Relaxed structures: F-43m HfPdSn(100) on Pm-3m SrTiO3(100)

4 cells of HfPdSn(100) on 5 of SrTiO3(100), with [01-1] along [012]; the film is strained by −2.1% and −2.1% in the plane and +2.3% along its normal. The learned potential PET-MAD placed the film on the substrate, for up to three pairs of terminations. DFT then relaxed up to 6 Å on each side of the interface, with the rest of the substrate held and the rest of the film rigid, and the same atoms of each slab alone.

The interface (28 Hf, 75 O, 28 Pd, 28 Sn, 25 Sr and 25 Ti atoms), relaxed in r2SCAN+rVV10:
209
Lattice="3.902 7.804 0 -7.804 3.902 0 0 0 56" pbc="T T F"
O -1.954 1.948 7.373
O -5.856 5.85 7.373
O -1.954 5.85 7.373
O 1.948 5.85 7.373
O -1.954 9.752 7.373
Sr -7.8 3.904 7.582
Sr -3.898 3.904 7.582
Sr 0.004 3.904 7.582
Sr -3.898 7.806 7.582
Sr 0.004 7.806 7.582
O -0.001 1.949 9.319
Ti -1.95 1.952 9.274
O -5.854 3.9 9.318
O -1.952 3.9 9.318
O 1.95 3.9 9.318
Ti -5.852 5.854 9.274
O -3.903 5.851 9.319
Ti -1.95 5.854 9.274
O -0.001 5.851 9.319
Ti 1.952 5.854 9.274
O -1.952 7.802 9.318
O 1.95 7.802 9.318
O -3.903 9.753 9.319
Ti -1.95 9.756 9.274
O -0.001 9.753 9.319
O -1.952 1.949 11.285
Sr -7.802 3.903 11.327
Sr -3.9 3.903 11.327
Sr 0.002 3.903 11.327
O -5.854 5.851 11.285
O -1.952 5.851 11.285
O 1.95 5.851 11.285
Sr -3.9 7.805 11.327
Sr 0.002 7.805 11.327
O -1.952 9.753 11.285
O -3.902 1.951 13.22
Ti -1.951 1.951 13.22
O 0 1.951 13.22
O -5.853 3.902 13.22
O -1.951 3.902 13.22
O 1.951 3.902 13.22
Ti -5.853 5.853 13.22
O -3.902 5.853 13.22
Ti -1.951 5.853 13.22
O 0 5.853 13.22
Ti 1.951 5.853 13.22
O -1.951 7.804 13.22
O 1.951 7.804 13.22
O -3.902 9.755 13.22
Ti -1.951 9.755 13.22
Sr 0 0 15.171
O -1.951 1.951 15.171
Sr -3.902 3.902 15.171
Sr 0 3.902 15.171
O -5.853 5.853 15.171
O -1.951 5.853 15.171
O 1.951 5.853 15.171
Sr -3.902 7.804 15.171
Sr 0 7.804 15.171
O -1.951 9.755 15.171
O -3.902 1.951 17.122
Ti -1.951 1.951 17.122
O 0 1.951 17.122
O -5.853 3.902 17.122
O -1.951 3.902 17.122
O 1.951 3.902 17.122
Ti -5.853 5.853 17.122
O -3.902 5.853 17.122
Ti -1.951 5.853 17.122
O 0 5.853 17.122
Ti 1.951 5.853 17.122
O -1.951 7.804 17.122
O 1.951 7.804 17.122
O -3.902 9.755 17.122
Ti -1.951 9.755 17.122
Sr 0 0 19.073
O -1.951 1.951 19.073
Sr -3.902 3.902 19.073
Sr 0 3.902 19.073
O -5.853 5.853 19.073
O -1.951 5.853 19.073
O 1.951 5.853 19.073
Sr -3.902 7.804 19.073
Sr 0 7.804 19.073
O -1.951 9.755 19.073
O -5.826 3.899 20.905
O -1.964 3.918 20.945
O 0.005 1.947 21.014
Ti -1.967 1.953 20.978
Ti -5.842 5.832 20.966
Ti -1.929 5.827 20.979
Ti 1.958 5.844 21.005
O 0.013 5.854 21.029
O -3.913 9.748 21.023
Ti -1.964 9.777 20.997
O -3.856 5.873 21.085
O -5.846 7.789 21.056
O 1.946 7.811 21.065
O -0.032 9.74 21.071
O -1.944 7.807 21.205
Sr -3.9 3.888 22.83
Sr -0.085 0.053 22.85
O -1.964 2.154 22.927
Sr 0.091 3.838 22.857
O -5.811 5.644 22.934
Sr -0.011 7.69 22.993
Sr -3.895 7.824 22.971
O 1.957 5.832 23.098
O -2.156 10.174 23.104
O -1.677 5.526 23.226
O 0.005 1.948 24.52
O -1.969 8.008 24.477
O -3.894 2.046 24.694
O -3.866 5.739 24.731
O -5.836 7.774 24.735
O 1.961 7.795 24.713
Ti -1.953 1.804 24.755
Ti -5.838 5.938 24.763
Ti -1.792 9.813 24.912
Ti -2.096 5.515 25.051
Ti 1.97 5.822 25.057
O -1.958 3.691 25.648
O -5.827 4.139 25.692
O 0.117 5.999 25.668
O -3.994 9.577 25.653
Pd -1.9 7.671 26.527
Pd 0.008 1.891 26.644
Hf -3.957 8.935 27.615
Hf -2.041 3.103 27.715
Hf -5.666 4.567 27.68
Hf 0.162 6.539 27.679
Sn 1.138 3.772 28.015
Sn 2.852 7.797 28.025
Sn -0.887 9.619 28.021
Sn -2.921 5.846 28.083
Pd -0.893 4.802 29.528
Pd -2.912 10.662 29.498
Pd -4.814 6.766 29.59
Pd 0.994 8.718 29.588
Sn -1.903 2.858 31.133
Sn -5.814 4.808 31.124
Sn 0.047 6.764 31.145
Sn -3.855 8.716 31.138
Hf 1.031 3.837 31.176
Hf -2.854 5.775 31.182
Hf 2.966 7.733 31.172
Hf -0.961 9.702 31.17
Pd 0.045 1.884 32.774
Pd -3.856 3.835 32.774
Pd 1.996 5.786 32.774
Pd -1.906 7.737 32.774
Hf -1.905 2.86 34.385
Sn 1.021 3.835 34.385
Hf -5.808 4.811 34.385
Sn -2.881 5.786 34.385
Hf 0.046 6.762 34.385
Sn 2.972 7.737 34.385
Hf -3.857 8.713 34.385
Sn -0.93 9.688 34.385
Pd -0.93 4.811 35.997
Pd -4.832 6.762 35.997
Pd 1.021 8.712 35.997
Pd -2.881 10.664 35.997
Sn -1.905 2.86 37.608
Hf 1.021 3.835 37.608
Sn -5.808 4.811 37.608
Hf -2.881 5.786 37.608
Sn 0.046 6.762 37.608
Hf 2.972 7.737 37.608
Sn -3.857 8.713 37.608
Hf -0.93 9.688 37.608
Pd 0.045 1.884 39.219
Pd -3.856 3.835 39.219
Pd 1.996 5.786 39.219
Pd -1.906 7.737 39.219
Hf -1.905 2.86 40.831
Sn 1.021 3.835 40.831
Hf -5.808 4.811 40.831
Sn -2.881 5.786 40.831
Hf 0.046 6.762 40.831
Sn 2.972 7.737 40.831
Hf -3.857 8.713 40.831
Sn -0.93 9.688 40.831
Pd -0.93 4.811 42.442
Pd -4.832 6.762 42.442
Pd 1.021 8.712 42.442
Pd -2.881 10.664 42.442
Sn -1.906 2.859 44.034
Hf 1.018 3.837 44.046
Sn -5.807 4.813 44.035
Hf -2.877 5.785 44.045
Sn 0.046 6.764 44.035
Hf 2.976 7.736 44.045
Sn -3.857 8.712 44.034
Hf -0.933 9.69 44.046
Pd 0.043 1.884 45.633
Pd -3.859 3.837 45.634
Pd 1.994 5.788 45.634
Pd -1.908 7.737 45.633
Hf -1.909 2.853 47.182
Hf -5.805 4.813 47.186
Hf 0.048 6.764 47.186
Hf -3.86 8.706 47.182
Sn 0.868 3.91 47.401
Sn -2.728 5.709 47.403
Sn 3.125 7.66 47.403
Sn -1.083 9.763 47.401
Pd -4.836 6.761 48.644
Pd 1.017 8.712 48.644

The strained slab of F-43m HfPdSn(100) alone (28 Hf, 28 Pd and 28 Sn atoms), relaxed in r2SCAN+rVV10:
84
Lattice="3.902 7.804 0 -7.804 3.902 0 0 0 35.84" pbc="T T F"
Pd 0.077 1.881 6.842
Pd -1.874 7.733 6.842
Sn 1.118 3.963 8.132
Sn -2.915 5.651 8.132
Sn 2.938 7.602 8.132
Sn -0.833 9.815 8.132
Hf -1.877 2.856 8.333
Hf -5.774 4.805 8.332
Hf 0.079 6.756 8.332
Hf -3.827 8.709 8.333
Pd -0.899 4.806 9.906
Pd -4.801 6.757 9.906
Pd 1.052 8.708 9.906
Pd -2.85 10.659 9.906
Sn -1.877 2.857 11.495
Hf 1.05 3.828 11.472
Sn -5.775 4.806 11.495
Hf -2.849 5.785 11.472
Sn 0.078 6.757 11.495
Hf 3.004 7.736 11.472
Sn -3.828 8.709 11.495
Hf -0.901 9.681 11.472
Pd 0.076 1.88 13.092
Pd -3.826 3.831 13.092
Pd 2.027 5.782 13.092
Pd -1.875 7.733 13.092
Hf -1.875 2.856 14.703
Sn 1.052 3.831 14.703
Hf -5.777 4.807 14.703
Sn -2.85 5.782 14.703
Hf 0.076 6.758 14.703
Sn 3.003 7.733 14.703
Hf -3.826 8.709 14.703
Sn -0.899 9.684 14.703
Pd -0.899 4.807 16.315
Pd -4.801 6.758 16.315
Pd 1.052 8.709 16.315
Pd -2.85 10.66 16.315
Sn -1.875 2.856 17.926
Hf 1.052 3.831 17.926
Sn -5.777 4.807 17.926
Hf -2.85 5.782 17.926
Sn 0.076 6.758 17.926
Hf 3.003 7.733 17.926
Sn -3.826 8.709 17.926
Hf -0.899 9.684 17.926
Pd 0.076 1.88 19.538
Pd -3.826 3.831 19.538
Pd 2.027 5.782 19.538
Pd -1.875 7.733 19.538
Hf -1.875 2.856 21.149
Sn 1.052 3.831 21.149
Hf -5.777 4.807 21.149
Sn -2.85 5.782 21.149
Hf 0.076 6.758 21.149
Sn 3.003 7.733 21.149
Hf -3.826 8.709 21.149
Sn -0.899 9.684 21.149
Pd -0.899 4.807 22.76
Pd -4.801 6.758 22.76
Pd 1.052 8.709 22.76
Pd -2.85 10.66 22.76
Sn -1.875 2.855 24.352
Hf 1.049 3.833 24.364
Sn -5.776 4.809 24.353
Hf -2.846 5.781 24.363
Sn 0.077 6.76 24.353
Hf 3.007 7.732 24.363
Sn -3.826 8.708 24.352
Hf -0.902 9.686 24.364
Pd 0.074 1.88 25.951
Pd -3.828 3.833 25.952
Pd 2.025 5.784 25.952
Pd -1.877 7.733 25.951
Hf -1.879 2.849 27.5
Hf -5.774 4.809 27.504
Hf 0.079 6.76 27.504
Hf -3.83 8.702 27.5
Sn 0.898 3.906 27.72
Sn -2.697 5.705 27.721
Sn 3.156 7.656 27.721
Sn -1.052 9.759 27.72
Pd -4.805 6.757 28.962
Pd 1.048 8.708 28.962

The interface (28 Hf, 75 O, 28 Pd, 28 Sn, 25 Sr and 25 Ti atoms), relaxed in r2SCAN+rVV10:
209
Lattice="3.902 7.804 0 -7.804 3.902 0 0 0 56" pbc="T T F"
O -3.856 1.979 7.164
O 0.046 1.979 7.164
O -5.815 3.936 7.158
O -1.913 3.936 7.158
O -3.856 5.881 7.164
O 0.046 5.881 7.164
O -5.815 7.838 7.158
O -1.913 7.838 7.158
O 1.989 7.838 7.158
O -3.856 9.783 7.164
Ti -2.012 1.905 7.252
Ti -5.914 5.807 7.252
Ti -2.012 5.807 7.252
Ti 1.89 5.807 7.252
Ti -2.012 9.709 7.252
Sr -3.937 3.886 8.992
Sr -0.035 3.886 8.992
Sr -3.937 7.788 8.992
Sr -0.035 7.788 8.992
Sr 3.867 7.788 8.992
O -1.932 1.957 9.092
O -5.834 5.859 9.092
O -1.932 5.859 9.092
O 1.97 5.859 9.092
O -1.932 9.761 9.092
O -3.88 1.952 11.043
O 0.022 1.952 11.043
O -5.825 3.902 11.044
O -1.923 3.902 11.044
O -3.88 5.854 11.043
O 0.022 5.854 11.043
O -5.825 7.804 11.044
O -1.923 7.804 11.044
O 1.979 7.804 11.044
O -3.88 9.755 11.043
Ti -1.994 1.948 11.06
Ti -5.896 5.85 11.06
Ti -1.994 5.85 11.06
Ti 1.908 5.85 11.06
Ti -1.994 9.752 11.06
Sr 0 0 12.982
O -1.951 1.951 12.982
Sr -3.902 3.902 12.982
Sr 0 3.902 12.982
O -5.853 5.853 12.982
O -1.951 5.853 12.982
O 1.951 5.853 12.982
Sr -3.902 7.804 12.982
Sr 0 7.804 12.982
O -1.951 9.755 12.982
O -3.902 1.951 14.933
Ti -1.951 1.951 14.933
O 0 1.951 14.933
O -5.853 3.902 14.933
O -1.951 3.902 14.933
O 1.951 3.902 14.933
Ti -5.853 5.853 14.933
O -3.902 5.853 14.933
Ti -1.951 5.853 14.933
O 0 5.853 14.933
Ti 1.951 5.853 14.933
O -1.951 7.804 14.933
O 1.951 7.804 14.933
O -3.902 9.755 14.933
Ti -1.951 9.755 14.933
Sr 0 0 16.884
O -1.951 1.951 16.884
Sr -3.902 3.902 16.884
Sr 0 3.902 16.884
O -5.853 5.853 16.884
O -1.951 5.853 16.884
O 1.951 5.853 16.884
Sr -3.902 7.804 16.884
Sr 0 7.804 16.884
O -1.951 9.755 16.884
O -3.902 1.951 18.835
Ti -1.951 1.951 18.835
O 0 1.951 18.835
O -5.853 3.902 18.835
O -1.951 3.902 18.835
O 1.951 3.902 18.835
Ti -5.853 5.853 18.835
O -3.902 5.853 18.835
Ti -1.951 5.853 18.835
O 0 5.853 18.835
Ti 1.951 5.853 18.835
O -1.951 7.804 18.835
O 1.951 7.804 18.835
O -3.902 9.755 18.835
Ti -1.951 9.755 18.835
Sr -3.903 3.89 20.744
Sr -0.001 3.902 20.744
Sr -3.902 7.816 20.744
Sr 0.005 7.819 20.737
Sr 3.895 7.789 20.737
O -1.951 9.755 20.747
O -1.941 1.99 20.772
O -1.989 5.832 20.799
O 1.942 5.814 20.772
O -5.814 5.874 20.799
O -3.883 1.983 22.713
O 0.01 1.963 22.696
O -5.861 3.897 22.67
O -0.009 5.841 22.695
O -1.942 7.809 22.669
O 1.951 7.804 22.679
O -3.92 9.724 22.714
Ti -1.922 1.973 22.773
O -1.943 3.927 22.813
Ti -5.861 5.825 22.763
Ti 1.92 5.832 22.773
Ti -1.946 5.882 22.764
O -5.859 7.779 22.812
Ti -1.953 9.755 22.761
O -3.901 5.853 22.855
Sr 3.828 7.705 24.436
Sr 0.072 7.905 24.434
Sr -3.907 3.854 24.541
Sr -3.901 7.851 24.542
Sr -0.001 3.903 24.563
O -1.95 9.755 24.611
O -1.888 1.929 24.675
O -5.946 5.696 24.733
O 1.889 5.874 24.676
O -1.855 6.013 24.732
Pd -6.568 5.069 26.737
Pd -1.23 6.641 26.738
Sn 0.015 8.858 28.043
Sn -3.91 10.657 28.043
Hf -0.943 1.911 28.208
Sn -2.06 4.641 28.215
Hf 0.951 5.898 28.207
Sn -5.737 7.069 28.215
Hf -4.914 3.908 28.357
Hf -2.883 7.804 28.357
Pd 1.955 7.806 29.814
Pd 0.004 3.905 29.871
Pd -3.898 5.856 29.925
Pd -1.947 9.757 29.885
Sn -0.972 1.947 31.437
Sn 0.98 5.862 31.437
Hf 0.013 8.773 31.433
Hf -3.908 10.742 31.434
Sn -4.876 3.898 31.491
Hf -1.939 4.873 31.46
Hf -5.857 6.838 31.461
Sn -2.921 7.812 31.491
Pd -2.923 2.929 33.064
Pd -6.825 4.88 33.064
Pd -0.972 6.831 33.064
Pd -4.874 8.782 33.064
Hf -0.972 1.953 34.676
Hf -4.874 3.905 34.676
Sn -1.947 4.88 34.676
Hf 0.979 5.855 34.676
Sn -5.849 6.831 34.676
Hf -2.923 7.806 34.676
Sn 0.004 8.782 34.676
Sn -3.898 10.733 34.676
Pd 0.004 3.905 36.287
Pd -3.898 5.856 36.287
Pd 1.955 7.806 36.287
Pd -1.947 9.757 36.287
Sn -0.972 1.953 37.898
Sn -4.874 3.905 37.898
Hf -1.947 4.88 37.898
Sn 0.979 5.855 37.898
Hf -5.849 6.831 37.898
Sn -2.923 7.806 37.898
Hf 0.004 8.782 37.898
Hf -3.898 10.733 37.898
Pd -2.923 2.929 39.51
Pd -6.825 4.88 39.51
Pd -0.972 6.831 39.51
Pd -4.874 8.782 39.51
Hf -0.972 1.953 41.121
Hf -4.874 3.905 41.121
Sn -1.947 4.88 41.121
Hf 0.979 5.855 41.121
Sn -5.849 6.831 41.121
Hf -2.923 7.806 41.121
Sn 0.004 8.782 41.121
Sn -3.898 10.733 41.121
Pd 0.004 3.905 42.733
Pd -3.898 5.856 42.733
Pd 1.955 7.806 42.733
Pd -1.947 9.757 42.733
Sn -0.972 1.953 44.324
Sn -4.873 3.907 44.325
Hf -1.943 4.879 44.335
Sn 0.98 5.858 44.325
Hf -5.852 6.833 44.337
Sn -2.923 7.806 44.324
Hf 0.001 8.784 44.337
Hf -3.894 10.732 44.335
Pd -2.925 2.931 45.924
Pd -6.827 4.88 45.924
Pd -0.974 6.831 45.924
Pd -4.876 8.784 45.924
Hf -0.976 1.946 47.472
Hf -4.871 3.907 47.476
Hf 0.982 5.858 47.476
Hf -2.926 7.799 47.472
Sn -1.794 4.803 47.693
Sn -6.002 6.906 47.692
Sn -0.149 8.857 47.692
Sn -3.745 10.656 47.693
Pd -3.902 5.855 48.934
Pd 1.951 7.806 48.934
